Relaxed surfaces of Ho5SiS5 (Cm)

Miller indices refer to the conventional cell with roughly a = 6.8 Å, b = 11.8 Å, c = 6.8 Å, beta = 109.5°. A slab's termination, or an adsorbate's site, needn't be the most stable one. Unless it was free, the lattice is the bulk crystal's, which may come from another functional.

A (10-1) slab (20 Ho, 20 S and 4 Si atoms), relaxed in r2SCAN with the first 22 atoms held:
44
Lattice="7.876 0 0 0 11.8145 0 0 0 23.722" pbc="T T F"
Ho 5.913 1.904 10.426
Ho 1.937 1.967 10.433
S 3.979 3.875 10.429
S 7.812 3.898 10.444
S 3.979 7.94 10.429
S 7.812 7.916 10.444
Ho 1.937 9.848 10.433
Ho 5.913 9.911 10.426
Si 0.011 0 10.54
S 3.901 0 10.508
Ho 5.9 5.907 10.512
S 1.998 2.033 13.185
S 5.831 2.009 13.2
Ho 7.832 3.94 13.189
Ho 3.932 4.003 13.182
Ho 3.932 7.811 13.182
Ho 7.832 7.874 13.189
S 1.998 9.782 13.185
S 5.831 9.806 13.2
Ho 3.919 0 13.268
S 1.92 5.907 13.264
Si 5.906 5.907 13.296
Si 2.019 5.907 7.122
S 6.005 2.098 7.64
S 6.005 9.716 7.64
S 1.898 2.026 7.698
S 5.882 5.907 7.732
S 1.898 9.788 7.698
Ho 7.866 0 7.819
Ho 3.88 3.921 7.764
Ho 0.071 4.01 7.793
Ho 0.071 7.804 7.793
Ho 3.88 7.894 7.764
Ho 1.924 1.897 15.808
Ho 5.867 2.005 15.839
Ho 5.867 9.81 15.839
Ho 1.924 9.918 15.808
Ho 1.939 5.907 15.875
S 0.075 3.859 15.986
S 3.777 3.878 15.973
S 3.777 7.936 15.973
S 0.075 7.955 15.986
Si 3.949 0 16.149
S 7.792 0 16.177

A (131) slab (20 Ho, 20 S and 4 Si atoms), relaxed in r2SCAN with the first 22 atoms held:
44
Lattice="8.7888 0 0 3.4252 10.4794 0 0 0 23.8411" pbc="T T F"
S 6.138 0.88 10.455
Ho 3.527 1.814 10.523
Ho 6.984 3.492 10.507
Si 4.404 4.456 10.536
Ho 1.764 5.209 10.486
S 7.932 6.077 10.512
S 11.298 7.884 10.511
S 6.074 9.677 10.502
Ho 12.2 10.478 10.503
S 9.635 2.612 10.602
Ho 8.678 8.731 10.578
S 10.492 5.238 13.239
S 3.438 1.763 13.296
S 7.003 3.555 13.287
Ho 4.34 4.356 13.288
Ho 7.881 6.172 13.308
Ho 11.338 7.851 13.291
Si 8.758 8.815 13.321
Ho 6.118 9.567 13.271
S 3.497 10.435 13.297
Ho 9.606 2.61 13.363
S 5.2 6.97 13.386
S 5.259 6.95 7.381
Si 0.039 0.02 7.673
S 3.633 1.676 7.723
S 6.886 3.559 7.712
S 10.463 5.373 7.716
S 8.707 8.683 7.722
Ho 6.229 0.87 7.818
Ho 4.294 4.341 7.854
Ho 7.804 6.076 7.906
Ho 2.677 7.899 7.868
Ho 6.047 9.604 7.877
Ho 3.522 1.719 15.927
Ho 8.748 0.065 15.967
Ho 7.07 3.432 15.954
Ho 5.133 6.913 15.982
Ho 8.731 8.686 15.978
S 4.483 4.29 16.073
S 7.69 6.141 16.116
S 2.606 7.935 16.085
S 6.041 9.541 16.131
Si 0.911 2.615 16.171
S 6.12 0.829 16.465

A (11-1) slab (15 Ho, 15 S and 3 Si atoms), relaxed in r2SCAN with the first 11 atoms held:
33
Lattice="6.813 0 0 2.2901 7.5357 0 0 0 29.4151" pbc="T T F"
Ho 5.7 4.434 12.665
S 6.938 2.05 13.45
S 8.025 5.726 13.453
Ho 2.397 3.381 14.281
Ho 3.473 7.13 14.26
S 3.429 0.965 15.16
Si 4.576 4.782 15.188
Ho 5.698 2.378 15.891
Ho 6.884 6.093 15.924
S 0.031 0.008 16.726
S 1.16 3.671 16.75
Ho 2.728 7.427 7.779
S 2.43 1.318 8.428
S 3.618 5.102 8.398
Ho 4.543 2.75 9.401
Ho 5.721 6.486 9.485
Si 5.755 0.337 9.916
S 6.822 4.083 10.139
Ho 1.17 1.704 10.933
Ho 2.259 5.471 10.91
S 3.421 3.102 11.74
S 4.55 6.804 11.794
Ho 2.301 1.323 17.675
S 4.684 2.567 18.424
S 5.894 6.472 18.421
Ho 6.986 4.05 19.398
Ho 5.836 0.217 19.47
Si 1.245 1.646 20.183
S 2.366 5.393 20.222
Ho 3.61 2.992 20.844
Ho 4.721 6.738 20.851
S 5.649 4.425 21.621
S 4.455 0.649 21.682
